Relaxed structures: Pm-3m MgAg(110) on P42/mnm MoO2(100)

5 cells of MgAg(110) on 6 of MoO2(100), with [1-1-2] along [001]; the film is strained by +3.6% and +0.9% in the plane and −1.1% along its normal. The learned potential PET-MAD placed the film on the substrate, for up to three pairs of terminations. DFT then relaxed up to 6 Å on each side of the interface, with the rest of the substrate held and the rest of the film rigid, and the same atoms of each slab alone.

The interface (25 Ag, 25 Mg, 30 Mo and 60 O atoms), relaxed in r2SCAN+rVV10:
140
Lattice="-8.1171 0 0 -2.7057 -9.8239 0 0 0 38.4" pbc="T T F"
O -9.476 -9.652 7.578
O -6.77 -9.652 7.578
O -4.064 -9.652 7.578
O -6.77 -4.74 7.578
O -4.064 -4.74 7.578
O -1.359 -4.74 7.578
Mo -8.121 -9.805 8.918
Mo -5.415 -9.805 8.918
Mo -2.71 -9.805 8.918
Mo -8.121 -4.893 8.918
Mo -5.415 -4.893 8.918
Mo -2.71 -4.893 8.918
O -9.471 -6.048 9.79
O -6.766 -6.048 9.79
O -4.06 -6.048 9.79
O -6.766 -1.136 9.79
O -4.06 -1.136 9.79
O -1.354 -1.136 9.79
O -8.117 -8.427 10.161
O -5.411 -8.427 10.161
O -2.705 -8.427 10.161
O -8.117 -3.515 10.161
O -5.411 -3.515 10.161
O -2.705 -3.515 10.161
Mo -9.471 -7.381 11.334
Mo -6.765 -7.381 11.334
Mo -4.06 -7.381 11.334
Mo -6.765 -2.469 11.334
Mo -4.06 -2.469 11.334
Mo -1.354 -2.469 11.334
O -8.118 -6.293 12.338
O -5.412 -6.293 12.338
O -2.707 -6.293 12.338
O -8.118 -1.381 12.338
O -5.412 -1.381 12.338
O -2.707 -1.381 12.338
O -9.47 -8.756 12.659
O -6.764 -8.756 12.659
O -4.058 -8.756 12.659
O -6.764 -3.844 12.659
O -4.058 -3.844 12.659
O -1.353 -3.844 12.659
Mo -8.117 -4.912 13.75
Mo -5.411 -4.912 13.75
Mo -2.706 -4.912 13.75
Mo -5.411 0 13.75
Mo -2.706 0 13.75
Mo 0 0 13.75
O -9.468 -5.989 14.793
O -6.758 -5.999 14.797
O -4.061 -5.993 14.803
O -6.763 -1.085 14.831
O -4.057 -1.09 14.839
O -1.353 -1.071 14.831
O -8.111 -8.452 15.132
O -5.407 -8.446 15.14
O -2.706 -8.445 15.133
O -5.412 -3.558 15.176
O -8.111 -3.55 15.154
O -2.708 -3.547 15.164
Mo -6.786 -7.361 16.152
Mo -4.037 -7.358 16.151
Mo -9.464 -7.329 16.161
Mo -4.063 -2.47 16.202
Mo -6.777 -2.446 16.213
Mo -1.336 -2.444 16.18
O -5.429 -6.302 17.334
O -2.679 -6.258 17.276
O -8.124 -6.248 17.269
O -5.42 -1.368 17.34
O -8.113 -1.347 17.327
O -2.701 -1.399 17.358
O -9.462 -8.674 17.64
O -6.763 -8.697 17.66
O -4.038 -8.698 17.665
O -1.342 -3.802 17.655
O -4.056 -3.775 17.794
O -6.791 -3.729 17.786
Mo -5.438 -4.968 18.538
Mo -10.8 -9.794 18.608
Mo -8.136 -9.796 18.565
Mo -2.589 -4.985 18.633
Mo -8.216 -4.949 18.638
Mo -2.677 -0.018 18.554
O -9.434 -6.113 19.841
O -4.087 -5.429 19.886
O -6.727 -5.035 20.034
O -1.333 -0.423 20.022
O -4.057 -0.177 19.962
O -9.452 -9.406 20.083
Mg -9.44 -7.636 21.121
Mg -1.342 -1.776 21.467
Mg -6.753 -3.879 21.639
Ag -1.468 -4.497 21.72
Mg -4.076 -5.776 21.774
Mg -6.731 -9.733 21.865
Ag -4.018 -2.836 21.949
Ag -6.656 -1.107 21.891
Ag -4.083 -8.594 21.958
Ag -6.695 -6.88 21.978
Ag -8.234 -8.583 23.836
Ag -2.568 -6.89 23.784
Ag -8.139 -2.796 23.883
Mg -10.787 -9.75 24.045
Mg -8.146 -5.711 24.005
Ag -5.452 -4.803 23.995
Ag -2.586 -0.948 23.963
Mg -5.393 -7.768 24.144
Mg -2.709 -3.903 24.087
Mg -5.367 -1.833 24.113
Mg -6.755 -9.728 26.325
Ag -4.049 -8.746 26.325
Mg -9.461 -7.763 26.325
Ag -6.755 -6.781 26.325
Mg -4.049 -5.799 26.325
Ag -1.343 -4.816 26.325
Mg -6.755 -3.834 26.325
Ag -4.049 -2.851 26.325
Mg -1.343 -1.869 26.325
Ag -6.755 -0.887 26.325
Mg -2.697 -9.731 28.563
Ag -8.109 -8.745 28.629
Mg -5.402 -7.766 28.563
Ag -2.698 -6.78 28.629
Mg -8.108 -5.801 28.563
Ag -5.404 -4.816 28.629
Mg -2.697 -3.836 28.563
Ag -8.109 -2.851 28.629
Mg -5.402 -1.871 28.563
Ag -2.698 -0.886 28.629
Ag -4.044 -8.74 30.747
Ag -6.75 -6.775 30.747
Ag -1.339 -4.81 30.747
Ag -4.044 -2.845 30.747
Ag -6.75 -0.881 30.747
Mg -6.752 -9.724 30.927
Mg -9.458 -7.76 30.927
Mg -4.046 -5.795 30.927
Mg -6.752 -3.83 30.927
Mg -1.341 -1.865 30.927

The strained slab of Pm-3m MgAg(110) alone (25 Ag and 25 Mg atoms), relaxed in r2SCAN+rVV10:
50
Lattice="-8.1171 0 0 -2.7057 -9.8239 0 0 0 22.4" pbc="T T F"
Mg -6.745 -9.738 6.505
Mg -9.451 -7.773 6.505
Mg -4.04 -5.808 6.505
Mg -6.745 -3.843 6.505
Mg -1.334 -1.879 6.505
Ag -4.039 -8.755 6.7
Ag -6.745 -6.79 6.7
Ag -1.334 -4.825 6.7
Ag -4.039 -2.86 6.7
Ag -6.745 -0.895 6.7
Mg -2.689 -9.741 8.906
Ag -8.101 -8.759 8.857
Mg -5.395 -7.777 8.906
Ag -2.69 -6.794 8.857
Mg -8.101 -5.812 8.906
Ag -5.395 -4.829 8.857
Mg -2.689 -3.847 8.906
Ag -8.101 -2.864 8.857
Mg -5.395 -1.882 8.906
Ag -2.69 -0.899 8.857
Mg -6.749 -9.742 11.2
Ag -4.043 -8.76 11.2
Mg -9.455 -7.777 11.2
Ag -6.749 -6.795 11.2
Mg -4.043 -5.812 11.2
Ag -1.338 -4.83 11.2
Mg -6.749 -3.848 11.2
Ag -4.043 -2.865 11.2
Mg -1.338 -1.883 11.2
Ag -6.749 -0.9 11.2
Mg -2.691 -9.744 13.438
Mg -5.396 -7.78 13.438
Mg -8.102 -5.815 13.438
Mg -2.691 -3.85 13.438
Mg -5.396 -1.885 13.438
Ag -8.104 -8.759 13.504
Ag -2.692 -6.794 13.504
Ag -5.398 -4.83 13.504
Ag -8.104 -2.865 13.504
Ag -2.692 -0.9 13.504
Ag -4.038 -8.754 15.622
Ag -6.744 -6.789 15.622
Ag -1.333 -4.824 15.622
Ag -4.038 -2.859 15.622
Ag -6.744 -0.894 15.622
Mg -6.746 -9.738 15.801
Mg -9.452 -7.773 15.801
Mg -4.04 -5.809 15.801
Mg -6.746 -3.844 15.801
Mg -1.335 -1.879 15.801
